Relaxed structures from a DFT study of interstitial H in amorphous InGaZnO4 of low density (5.24 g/cm³)

They can include metastable forms and reference structures, such as a clean host or a free molecule. Learned potentials proposed many of the starting structures, and made any amorphous part.

A periodic cell (Ga24HIn24O96Zn24, charge -1), relaxed in r2SCAN:
169
Lattice="13.4954 0 0 0 13.4954 0 0 0 13.4954" pbc="T T T"
O 9.969 9.607 0.079
Zn 11.788 1.622 0.197
O 9.807 1.656 0.192
O 4.659 11.074 0.152
O 4.466 0.995 0.337
Ga 6.011 7.783 0.302
O 1.979 12.537 0.428
In 9.009 13.254 0.431
O 12.779 10.327 0.573
O 13.046 0.234 0.721
Ga 0.745 5.906 0.734
O 2.531 6.277 0.68
O 2.007 9.527 0.714
Zn 8.505 2.879 0.826
O 6.078 5.971 0.75
O 0.638 4.071 0.997
Ga 11.073 10.57 1.13
In 5.898 12.373 1.131
O 10.747 12.356 1.133
Zn 2.204 2.901 1.196
Zn 8.911 8.361 1.213
Zn 3.028 11.05 1.243
O 4.632 8.031 1.534
Zn 0.364 9.093 1.559
O 7.924 11.931 1.564
O 3.796 3.7 1.725
In 4.233 5.718 1.808
O 13.418 7.08 1.87
Zn 1.105 13.479 1.939
O 11.876 1.975 2.278
O 10.275 7.5 2.272
In 4.518 1.855 2.437
Zn 13.123 3.419 2.45
O 2.182 1.452 2.647
O 8.787 3.438 2.627
Zn 11.662 6.319 2.608
In 11.636 13.407 2.696
O 5.243 13.46 2.829
O 11.509 4.457 2.941
O 6.046 10.767 2.904
Zn 4.821 9.224 3.026
O 8.465 9.254 3.036
O 11.238 10.201 2.988
O 6.041 3.11 3.105
Ga 7.89 10.977 3.13
O 9.663 0.894 3.191
Ga 10.398 2.71 3.192
O 0.015 12.415 3.179
O 3.383 10.754 3.266
O 0.422 9.471 3.519
Ga 10.155 8.793 3.57
O 4.363 5.828 3.825
Zn 0.545 7.453 3.892
Ga 12.796 10.872 3.886
Ga 7.622 2.922 3.97
In 4.869 11.969 4.211
O 0.376 3.514 4.272
O 2.293 7.827 4.385
H 11.303 12.762 4.382
O 12.51 6.509 4.543
Zn 2.171 9.779 4.461
O 8.804 11.845 4.466
In 1.857 2.199 4.587
Ga 8.861 0.18 4.681
O 3.903 2.521 4.745
In 5.163 4.219 4.759
O 5.079 8.588 4.908
O 10.503 3.028 5.036
In 12.108 4.384 5.016
O 7.64 1.48 5.151
O 10.372 8.342 5.307
O 7.176 4.096 5.398
In 3.796 7.015 5.479
O 6.325 11.16 5.61
O 12.316 10.921 5.655
Zn 10.523 11.744 5.735
Ga 6.245 9.383 6.022
O 4.318 12.956 5.989
O 9.82 0.034 6.324
O 2.062 1.034 6.306
Zn 4.22 1.381 6.276
O 2.141 10.612 6.301
In 11.912 7.281 6.415
O 4.627 5.356 6.505
Zn 10.443 1.88 6.62
O 7.657 8.453 6.769
Ga 9.417 8.924 6.762
Zn 2.502 12.547 6.807
O 11.978 5.218 6.945
O 0.038 8.419 6.946
O 12.241 2.263 7.136
In 7.305 2.896 7.066
In 0.115 10.587 7.244
O 9.741 10.649 7.246
O 3.026 7.75 7.345
In 5.698 11.96 7.42
O 5.398 2.094 7.603
In 0.543 1.318 7.73
O 0.991 3.467 7.826
O 5.525 9.712 7.782
O 10.576 7.989 7.889
In 3.434 9.755 7.889
O 0.827 12.624 7.909
O 8.92 2.053 8.029
Ga 12.697 3.879 7.961
Ga 1.336 7.763 8.047
Zn 8.799 13.475 8.02
Ga 5.122 5.287 8.259
O 3.765 11.864 8.392
O 6.932 13.177 8.421
Zn 6.861 8.032 8.516
O 6.818 4.504 8.554
Ga 10.542 10.84 8.922
O 12.366 10.931 8.893
Zn 1.859 4.625 9.032
O 1.603 9.434 8.972
O 0.815 6.341 9.056
O 5.445 6.924 9.113
O 3.777 4.566 9.268
O 9.93 12.524 9.301
In 5.684 1.188 9.442
O 8.415 7.138 9.46
O 13.365 1.085 9.68
O 12.191 3.838 9.727
Ga 10.122 7.854 9.669
Ga 7.807 5.412 9.878
In 0.111 12.471 9.954
Zn 8.876 2.37 10.055
O 9.862 9.608 10.222
Ga 3.67 12.145 10.241
O 9.184 4.282 10.283
Zn 10.865 5.039 10.354
O 11.45 6.843 10.513
Ga 12.169 2.142 10.557
O 7.305 1.414 10.731
O 10.475 1.452 10.665
O 5.183 13.059 10.741
Ga 1.825 9.719 10.833
O 3.591 10.356 10.788
O 2.276 13.195 10.772
In 0.086 6.763 10.94
O 4.494 2.23 11.006
Ga 3.62 3.85 11.002
O 1.779 4.12 10.976
Zn 5.175 6.662 10.984
Ga 10.45 13.124 10.963
O 6.897 10.692 11.302
O 0.676 10.993 11.347
Zn 7.129 12.65 11.296
O 6.964 5.827 11.448
O 12.152 12.755 11.512
O 1.623 8.054 11.595
Zn 5.194 10.178 12.008
O 9.138 12.3 11.98
O 4.506 5.045 12.073
In 8.694 10.095 12.054
O 12.549 2.729 12.261
O 4.871 8.122 12.28
Ga 0.66 3.625 12.402
In 5.949 1.654 12.463
In 2.836 0.505 12.602
O 0.013 5.546 12.551
Ga 6.227 4.85 12.805
O 1.862 2.274 12.936
In 13.46 12.004 13.084
O 6.989 0.013 13.178
O 6.96 3.27 13.293
In 3.026 8.074 13.312
O 7.559 8.565 13.412

A periodic cell (Ga24HIn24O96Zn24, charge -1), relaxed in HSE06:
169
Lattice="13.4954 0 0 0 13.4954 0 0 0 13.4954" pbc="T T T"
O 9.957 9.608 0.075
O 9.794 1.637 0.2
Zn 11.781 1.636 0.189
O 4.676 11.101 0.168
O 4.485 1.007 0.318
Ga 6.011 7.764 0.302
O 1.964 12.544 0.441
In 9.002 13.238 0.395
O 12.772 10.338 0.542
O 13.018 0.22 0.71
Ga 0.754 5.905 0.727
O 6.061 5.954 0.745
O 2.538 6.285 0.698
O 2.025 9.521 0.73
Zn 8.51 2.883 0.828
O 0.637 4.081 1
Ga 11.073 10.566 1.119
O 10.713 12.34 1.138
In 5.89 12.41 1.141
Zn 2.205 2.921 1.206
Zn 8.906 8.355 1.21
Zn 3.034 11.057 1.242
O 4.649 8.024 1.541
Zn 0.361 9.124 1.55
O 7.897 12.059 1.644
O 3.813 3.701 1.712
In 4.236 5.716 1.816
O 13.415 7.085 1.847
Zn 1.084 0.001 1.94
O 11.878 1.983 2.269
O 10.234 7.473 2.293
In 4.514 1.867 2.426
Zn 13.127 3.422 2.46
O 8.791 3.423 2.638
Zn 11.66 6.329 2.593
O 2.171 1.474 2.659
In 11.62 13.414 2.668
O 5.178 13.464 2.822
O 11.518 4.466 2.94
O 6.047 10.785 2.91
Zn 4.842 9.23 3.03
O 8.477 9.296 3.011
O 11.253 10.161 2.962
O 6.028 3.094 3.132
Ga 7.882 11.009 3.142
O 9.712 0.912 3.235
Ga 10.412 2.722 3.209
O 13.486 12.442 3.181
O 3.394 10.754 3.28
O 0.416 9.503 3.51
Ga 10.142 8.788 3.565
O 4.332 5.809 3.827
Zn 0.537 7.478 3.862
Ga 12.771 10.896 3.879
Ga 7.619 2.925 3.977
In 4.86 11.975 4.209
O 0.381 3.516 4.282
H 11.272 12.644 4.301
O 2.275 7.831 4.404
O 12.508 6.53 4.541
Zn 2.162 9.785 4.455
O 8.773 11.856 4.499
In 1.859 2.207 4.597
Ga 8.882 0.185 4.69
O 3.887 2.549 4.773
In 5.157 4.225 4.767
O 5.092 8.557 4.904
O 10.536 3.06 5.043
In 12.126 4.413 5.002
O 7.669 1.491 5.15
O 10.361 8.341 5.304
O 7.162 4.093 5.401
In 3.784 7.016 5.471
O 6.281 11.147 5.612
O 12.315 10.925 5.654
Zn 10.504 11.724 5.748
Ga 6.223 9.376 6.031
O 4.308 12.96 5.987
O 9.848 0.036 6.323
O 2.041 1.04 6.305
Zn 4.223 1.387 6.28
O 2.116 10.615 6.309
In 11.913 7.284 6.408
O 4.636 5.379 6.5
Zn 10.452 1.891 6.611
O 7.642 8.463 6.782
Ga 9.408 8.896 6.765
Zn 2.489 12.552 6.809
O 12.02 5.223 6.928
O 0.011 8.422 6.996
In 7.309 2.914 7.07
O 12.247 2.248 7.155
In 0.101 10.593 7.234
O 3.005 7.761 7.328
O 9.75 10.611 7.256
In 5.674 11.955 7.413
O 5.424 2.086 7.602
In 0.542 1.319 7.738
O 0.987 3.46 7.844
O 5.491 9.719 7.771
O 10.557 7.939 7.879
In 3.412 9.76 7.869
O 0.811 12.626 7.912
O 8.916 2.062 8.017
Ga 12.696 3.871 7.952
Zn 8.803 13.477 8.006
Ga 1.334 7.769 8.065
Ga 5.125 5.299 8.253
O 3.754 11.856 8.391
O 6.931 13.166 8.373
O 6.827 4.525 8.545
Zn 6.868 8.02 8.526
Ga 10.545 10.83 8.922
O 12.366 10.925 8.886
O 1.628 9.426 8.993
Zn 1.853 4.622 9.051
O 0.84 6.359 9.1
O 5.445 6.924 9.12
O 3.784 4.564 9.251
O 9.927 12.51 9.295
In 5.723 1.175 9.425
O 8.422 7.134 9.479
O 13.371 1.072 9.682
O 12.176 3.822 9.71
Ga 10.132 7.839 9.665
Ga 7.812 5.409 9.885
In 0.095 12.464 9.94
Zn 8.897 2.375 10.048
O 9.879 9.591 10.219
Ga 3.681 12.154 10.24
O 9.19 4.29 10.293
Zn 10.882 5.03 10.38
Ga 12.177 2.135 10.549
O 11.459 6.846 10.528
O 7.323 1.419 10.713
O 10.487 1.439 10.664
O 5.219 13.043 10.689
Ga 1.837 9.737 10.845
O 3.592 10.381 10.822
O 2.317 13.213 10.801
O 4.548 2.23 10.978
Ga 3.652 3.83 10.971
O 1.811 4.059 10.975
Zn 5.178 6.656 10.992
In 0.083 6.801 10.958
Ga 10.448 13.114 10.95
O 6.91 10.65 11.31
O 0.696 11.026 11.338
Zn 7.119 12.608 11.294
O 6.964 5.814 11.452
O 12.145 12.734 11.494
O 1.6 8.088 11.628
In 8.707 10.066 12.034
Zn 5.194 10.177 12.029
O 9.143 12.276 11.967
O 4.516 5.025 12.054
O 12.558 2.734 12.247
O 4.857 8.113 12.296
In 5.972 1.644 12.438
Ga 0.68 3.608 12.395
O 0.059 5.544 12.532
In 2.832 0.5 12.632
Ga 6.222 4.835 12.802
O 1.843 2.247 12.97
In 13.455 12.014 13.07
O 6.982 13.486 13.148
O 6.961 3.258 13.286
In 3.028 8.072 13.331
O 7.558 8.536 13.403

A periodic cell (Ga24HIn24O96Zn24, charge -1), relaxed in r2SCAN:
169
Lattice="13.4954 0 0 0 13.4954 0 0 0 13.4954" pbc="T T T"
O 9.723 1.521 0.136
Zn 11.705 1.689 0.053
O 4.688 11.061 0.204
In 8.864 13.126 0.159
O 4.548 0.907 0.307
Ga 6.004 7.716 0.343
O 1.955 12.612 0.408
O 12.934 0.211 0.634
O 12.791 10.405 0.551
Ga 0.686 5.934 0.743
O 2.483 6.269 0.723
O 1.995 9.57 0.714
Zn 8.45 2.739 0.814
O 6.054 5.902 0.801
O 0.536 4.101 0.99
Ga 11.053 10.527 1.023
In 5.745 12.602 1.036
Zn 8.933 8.307 1.117
O 10.516 12.257 1.07
Zn 3.017 11.102 1.226
Zn 2.059 2.906 1.281
Zn 0.346 9.136 1.546
O 3.743 3.644 1.606
O 4.62 7.965 1.576
O 7.731 12.402 1.746
In 4.191 5.647 1.844
Zn 1.014 0.049 1.888
O 13.373 7.14 1.859
O 11.774 2.087 2.08
O 10.234 7.479 2.272
In 11.559 13.486 2.353
In 4.374 1.865 2.514
Zn 13.115 3.406 2.511
O 8.731 3.164 2.645
O 2.079 1.459 2.702
Zn 11.636 6.322 2.671
O 8.494 9.363 2.831
O 11.227 10.197 2.896
O 5.03 13.441 2.869
O 11.479 4.461 3.024
Zn 4.808 9.224 3.002
O 6.056 10.739 2.953
Ga 7.867 11.061 3.021
O 5.926 3.154 3.119
O 3.383 10.747 3.242
O 13.229 12.563 3.178
Ga 10.425 2.739 3.261
O 10.022 0.815 3.509
Ga 10.106 8.834 3.511
O 0.41 9.562 3.517
Zn 0.552 7.482 3.844
Ga 12.719 10.911 3.813
Ga 7.489 2.796 3.948
O 4.253 5.685 3.873
In 4.871 11.896 4.245
O 0.426 3.467 4.264
O 2.309 7.854 4.279
O 8.927 11.764 4.386
O 12.543 6.524 4.524
Zn 2.177 9.798 4.453
Ga 8.806 0.082 4.66
O 7.303 1.134 4.832
In 1.745 1.9 4.823
O 3.945 2.3 4.818
In 5.064 4.114 4.888
O 5.058 8.571 4.901
O 10.447 3.092 5.091
In 12.191 4.322 5.072
O 10.359 8.41 5.257
O 7.149 3.899 5.427
In 3.754 6.992 5.43
O 12.229 11.137 5.569
Zn 5.345 1.173 5.704
O 6.407 11.12 5.676
Zn 10.38 11.652 5.835
Ga 6.262 9.324 6.004
O 4.475 12.943 6.053
O 9.734 0.009 6.314
O 2.198 10.619 6.267
In 11.923 7.303 6.361
Zn 10.502 1.842 6.597
O 4.64 5.387 6.55
O 7.626 8.335 6.763
Ga 9.37 8.827 6.752
O 12.022 5.267 6.937
O 0 8.52 6.913
O 12.298 2.341 7.024
In 0.175 10.725 7.072
Zn 2.802 12.78 7.127
In 7.434 3.175 7.325
O 2.955 7.694 7.276
O 9.683 10.543 7.29
O 5.732 2.005 7.433
H 3.45 1.791 7.544
In 5.819 11.844 7.547
In 0.718 1.406 7.566
O 1.029 3.56 7.803
O 10.524 7.858 7.836
O 5.543 9.614 7.78
In 3.432 9.69 7.798
O 0.96 12.685 7.788
Ga 12.725 3.906 7.94
O 9.003 2.058 8.021
Ga 1.275 7.807 8.02
Zn 8.773 0.011 8.069
O 3.191 1.126 8.2
Ga 5.058 5.4 8.322
O 3.855 11.703 8.464
O 6.822 4.743 8.584
Zn 6.8 8.091 8.588
O 12.44 10.994 8.741
O 7.065 12.887 8.758
Ga 10.622 10.838 8.871
Zn 1.877 4.674 9.042
O 0.805 6.374 9.043
O 1.677 9.397 8.983
O 5.337 7.007 9.205
O 10.087 12.559 9.176
In 5.172 1.328 9.327
O 3.805 4.473 9.3
O 13.323 1.105 9.479
O 8.374 7.247 9.57
Ga 10.145 7.844 9.637
O 12.165 3.825 9.677
In 0.157 12.522 9.846
Ga 7.817 5.507 9.988
Zn 8.789 2.384 10.068
O 9.966 9.61 10.166
O 9.169 4.316 10.256
Zn 10.874 5.031 10.332
Ga 3.596 12.094 10.286
O 6.945 1.877 10.422
Ga 12.144 2.104 10.442
O 11.451 6.837 10.494
O 10.41 1.457 10.65
O 5.058 13.135 10.661
Ga 1.812 9.685 10.84
Zn 6.963 12.455 10.829
O 2.183 13.134 10.803
In 0.093 6.749 10.941
O 3.549 10.364 10.946
Ga 10.493 13.107 10.875
O 1.709 4.224 11.015
Ga 3.522 3.867 11.083
Zn 5.153 6.655 11.065
O 4.173 2.148 11.157
O 6.85 10.519 11.156
O 0.592 10.943 11.238
O 12.212 12.85 11.428
O 6.945 5.83 11.549
O 1.605 8.038 11.643
O 9.173 12.172 11.782
In 8.687 10.017 11.911
O 4.495 5.02 12.104
Zn 5.2 10.135 12.078
O 12.503 2.733 12.15
In 5.949 1.59 12.287
O 4.844 8.098 12.35
Ga 0.581 3.659 12.422
In 2.851 0.628 12.527
O 13.416 5.574 12.572
O 6.933 13.325 12.786
Ga 6.2 4.777 12.857
O 1.749 2.285 12.988
In 0.025 12.016 12.965
O 6.92 3.169 13.281
In 3.002 8.069 13.372
O 7.526 8.527 13.386
O 9.97 9.548 13.451

A periodic cell (Ga24HIn24O96Zn24, charge -1), relaxed in HSE06:
169
Lattice="13.4954 0 0 0 13.4954 0 0 0 13.4954" pbc="T T T"
Zn 11.704 1.694 0.046
O 9.719 1.515 0.146
O 4.703 11.078 0.218
In 8.866 13.127 0.165
O 4.554 0.9 0.271
Ga 6 7.704 0.35
O 1.939 12.611 0.411
O 12.777 10.417 0.53
O 12.912 0.199 0.632
Ga 0.702 5.921 0.732
O 2.497 6.266 0.737
O 2.01 9.558 0.725
Zn 8.456 2.756 0.808
O 6.031 5.888 0.799
O 0.553 4.094 0.985
Ga 11.047 10.531 1.025
In 5.742 12.636 1.01
Zn 8.929 8.305 1.112
O 10.486 12.248 1.119
Zn 3.024 11.101 1.221
Zn 2.077 2.894 1.275
Zn 0.34 9.151 1.526
O 3.751 3.632 1.631
O 4.63 7.96 1.585
O 7.709 12.405 1.728
O 13.378 7.131 1.835
Zn 1.002 0.046 1.892
In 4.193 5.634 1.857
O 11.771 2.089 2.079
O 10.207 7.461 2.282
In 11.551 0 2.35
Zn 13.112 3.412 2.501
In 4.368 1.875 2.562
O 8.731 3.161 2.649
Zn 11.636 6.33 2.646
O 2.065 1.462 2.722
O 8.508 9.384 2.816
O 5.012 13.447 2.846
O 11.24 10.163 2.888
O 11.48 4.468 3.004
Zn 4.827 9.223 3.012
O 6.067 10.738 2.984
Ga 7.868 11.073 3.009
O 5.923 3.16 3.14
O 13.202 12.562 3.175
Ga 10.428 2.745 3.259
O 3.396 10.748 3.258
O 10.036 0.826 3.522
Ga 10.098 8.822 3.509
O 0.411 9.571 3.499
Zn 0.544 7.489 3.818
Ga 12.712 10.907 3.805
O 4.236 5.676 3.878
Ga 7.49 2.804 3.953
In 4.876 11.909 4.231
O 0.413 3.478 4.263
O 2.292 7.843 4.303
Zn 2.175 9.791 4.445
O 8.916 11.78 4.377
O 12.531 6.543 4.519
Ga 8.808 0.093 4.655
O 7.307 1.143 4.819
In 1.736 1.929 4.834
O 3.944 2.323 4.828
In 5.072 4.13 4.893
O 5.069 8.537 4.902
In 12.189 4.356 5.041
O 10.472 3.111 5.08
O 10.347 8.399 5.255
O 7.149 3.902 5.435
In 3.745 6.989 5.43
O 12.228 11.138 5.559
Zn 5.333 1.184 5.73
O 6.378 11.113 5.685
Zn 10.371 11.656 5.833
Ga 6.244 9.321 6.006
O 4.472 12.945 6.037
O 9.725 0.012 6.309
O 2.159 10.592 6.272
In 11.921 7.304 6.359
O 4.65 5.399 6.545
Zn 10.487 1.853 6.582
O 7.621 8.359 6.772
Ga 9.371 8.814 6.753
O 12.041 5.266 6.912
O 12.276 2.321 7.047
O 13.466 8.517 6.959
In 0.16 10.733 7.063
Zn 2.808 12.824 7.152
In 7.431 3.192 7.33
O 2.935 7.694 7.266
O 9.714 10.523 7.286
O 5.75 2.015 7.444
In 0.674 1.402 7.544
In 5.793 11.83 7.538
H 3.457 1.807 7.585
O 1.007 3.548 7.811
O 10.513 7.829 7.831
O 5.507 9.61 7.767
In 3.405 9.689 7.778
O 0.955 12.693 7.783
Ga 12.707 3.897 7.926
O 8.988 2.068 8.01
Ga 1.27 7.806 8.037
Zn 8.765 0.01 8.065
O 3.244 1.115 8.22
Ga 5.057 5.402 8.319
O 3.842 11.692 8.456
O 6.824 4.747 8.589
Zn 6.798 8.081 8.58
O 12.445 11.014 8.733
O 7.053 12.862 8.726
Ga 10.63 10.839 8.872
O 1.7 9.377 9.006
Zn 1.853 4.664 9.056
O 0.81 6.388 9.082
O 5.346 6.998 9.207
O 10.063 12.543 9.191
In 5.201 1.317 9.327
O 3.795 4.483 9.281
O 13.327 1.099 9.472
O 8.382 7.242 9.571
Ga 10.148 7.84 9.634
O 12.141 3.816 9.659
In 0.169 12.528 9.841
Ga 7.819 5.511 9.994
Zn 8.805 2.393 10.065
O 9.979 9.605 10.163
O 9.169 4.327 10.274
Ga 3.6 12.092 10.278
O 6.966 1.847 10.419
Ga 12.151 2.103 10.431
Zn 10.883 5.027 10.359
O 11.451 6.843 10.509
O 10.423 1.448 10.646
O 5.064 13.125 10.635
Zn 6.948 12.451 10.818
O 2.201 13.135 10.814
Ga 1.823 9.693 10.854
Ga 10.505 13.103 10.875
O 1.732 4.174 11.013
In 0.082 6.787 10.959
O 3.554 10.378 10.965
O 4.213 2.151 11.138
Ga 3.546 3.856 11.052
Zn 5.159 6.662 11.071
O 6.875 10.524 11.185
O 0.611 10.964 11.234
O 12.225 12.845 11.414
O 6.948 5.831 11.553
O 1.583 8.061 11.674
O 9.22 12.165 11.818
In 8.714 10.033 11.908
O 12.516 2.73 12.137
O 4.506 5.008 12.08
Zn 5.209 10.136 12.094
In 5.963 1.595 12.276
Ga 0.602 3.638 12.415
O 4.832 8.096 12.366
In 2.854 0.615 12.531
O 13.456 5.567 12.555
Ga 6.198 4.776 12.85
O 6.949 13.339 12.774
O 1.748 2.255 12.997
In 0.021 12.023 12.957
O 6.926 3.173 13.264
In 3.007 8.061 13.392
O 7.518 8.505 13.387
O 9.969 9.55 13.45

A periodic cell (Ga24HIn24O96Zn24, charge -1), relaxed in r2SCAN:
169
Lattice="13.4954 0 0 0 13.4954 0 0 0 13.4954" pbc="T T T"
O 9.982 9.633 0.081
O 4.707 11.097 0.145
O 9.796 1.613 0.165
Zn 11.787 1.889 0.161
O 4.51 0.966 0.301
Ga 6.039 7.76 0.318
In 8.961 13.212 0.272
O 1.975 12.662 0.389
O 12.996 0.34 0.648
O 2.031 9.659 0.648
O 12.794 10.494 0.587
O 6.035 5.939 0.735
O 2.544 6.302 0.668
Zn 8.492 2.806 0.849
Ga 0.749 5.933 0.804
Ga 11.075 10.625 1.115
In 5.858 12.475 1.122
Zn 9.006 8.288 1.187
Zn 3.058 11.167 1.213
O 10.638 12.383 1.152
Zn 2 3.057 1.325
O 3.763 3.682 1.549
O 0.554 4.272 1.488
O 4.666 8.057 1.539
Zn 0.376 9.191 1.463
In 4.206 5.686 1.795
O 13.434 7.255 1.778
O 7.869 12.354 1.807
Zn 1.068 0.079 1.881
O 11.835 2.251 2.16
O 10.366 7.516 2.3
In 11.675 0.156 2.412
In 4.475 1.904 2.357
O 2.186 1.471 2.619
O 8.747 3.072 2.695
O 5.155 0.017 2.809
Zn 12.966 3.703 2.928
Zn 11.697 6.32 2.88
O 8.524 9.311 2.918
O 6.098 10.774 2.89
Zn 4.77 9.254 3.047
O 11.258 10.263 2.969
O 5.983 3.162 3.073
Ga 7.932 11.021 3.084
O 3.454 10.912 3.224
O 13.316 12.668 3.239
O 11.276 4.541 3.308
Ga 10.448 2.856 3.389
O 0.503 9.734 3.446
Ga 10.182 8.849 3.545
Zn 0.724 7.704 3.697
O 10.278 0.901 3.753
O 4.229 5.751 3.809
Ga 12.768 11.005 3.838
Ga 7.486 2.69 3.98
O 2.51 8.086 4.071
In 5.004 12.019 4.214
Zn 2.231 9.983 4.421
O 9.029 11.746 4.4
O 12.835 6.699 4.482
In 1.914 2.062 4.597
O 0.449 3.419 4.556
Ga 8.941 0.064 4.694
O 3.937 2.482 4.77
In 5.135 4.222 4.78
O 7.503 1.119 4.91
O 5.101 8.562 4.893
O 10.05 3.095 5.295
O 10.382 8.346 5.28
O 7.108 3.86 5.426
In 3.681 7.032 5.397
H 10.465 3.946 5.497
O 6.448 11.13 5.632
O 12.262 11.136 5.601
In 0.811 5.193 5.656
Zn 10.4 11.562 5.885
Ga 6.26 9.339 6.01
O 4.415 12.904 6.029
O 2.132 0.946 6.342
Zn 4.313 1.332 6.258
In 11.934 7.211 6.299
O 2.13 10.638 6.297
O 9.761 13.384 6.41
O 4.73 5.475 6.465
Zn 10.386 1.728 6.682
O 12.284 5.198 6.729
O 7.62 8.342 6.779
Ga 9.391 8.73 6.785
Zn 2.555 12.524 6.839
O 13.453 8.476 6.962
O 12.169 2.049 7.172
In 7.281 3 7.246
In 0.081 10.614 7.172
O 2.983 7.8 7.262
O 9.699 10.445 7.335
In 5.742 11.895 7.451
O 5.438 2.017 7.641
In 0.546 1.252 7.696
O 0.932 3.424 7.657
Ga 12.582 3.754 7.754
O 10.544 7.727 7.842
O 5.532 9.695 7.777
In 3.426 9.744 7.902
O 0.822 12.582 7.899
Ga 1.296 7.763 7.993
O 8.855 1.98 8.065
Zn 8.735 13.415 8.09
Ga 5.099 5.393 8.236
O 3.774 11.842 8.424
O 6.805 4.613 8.578
Zn 6.826 8.074 8.57
O 6.932 13.018 8.633
Zn 1.83 4.601 8.857
O 12.365 10.894 8.855
O 1.615 9.393 8.986
Ga 10.554 10.76 8.953
O 3.77 4.504 9.132
O 0.874 6.347 9.066
O 5.382 6.985 9.159
O 9.951 12.454 9.277
In 5.619 1.11 9.467
O 12.121 3.748 9.544
O 8.397 7.18 9.523
Ga 10.168 7.765 9.649
O 13.4 1.055 9.672
Ga 7.82 5.448 9.929
In 0.097 12.43 9.915
Zn 8.87 2.396 10.074
O 9.208 4.307 10.242
O 9.944 9.511 10.241
Zn 10.928 4.994 10.304
Ga 3.621 12.118 10.28
Ga 12.127 2.096 10.442
O 11.502 6.789 10.537
O 10.438 1.4 10.636
O 7.189 1.68 10.674
O 1.774 3.986 10.761
Ga 1.812 9.679 10.841
O 3.573 10.335 10.82
O 5.158 13.006 10.78
O 2.254 13.208 10.792
Ga 3.625 3.812 10.867
Ga 10.442 13.068 10.933
O 4.327 2.111 11.048
In 0.149 6.72 10.958
Zn 5.176 6.658 11.021
O 6.892 10.487 11.231
Zn 7.037 12.422 11.212
O 0.677 10.984 11.32
O 6.972 5.822 11.498
O 12.144 12.733 11.474
O 1.606 8.049 11.665
O 9.111 12.187 11.893
O 4.517 4.971 11.968
In 8.707 9.95 12.005
Zn 5.174 10.132 12.026
O 12.511 2.806 12.113
Ga 0.676 3.609 12.186
O 4.879 8.104 12.312
In 5.967 1.637 12.423
In 2.844 0.689 12.535
O 0.175 5.436 12.562
Ga 6.199 4.802 12.806
O 1.747 2.378 13.033
In 0.019 12.089 13.016
O 6.97 13.399 13.006
O 6.943 3.235 13.333
In 3.046 8.123 13.385
O 7.627 8.466 13.403
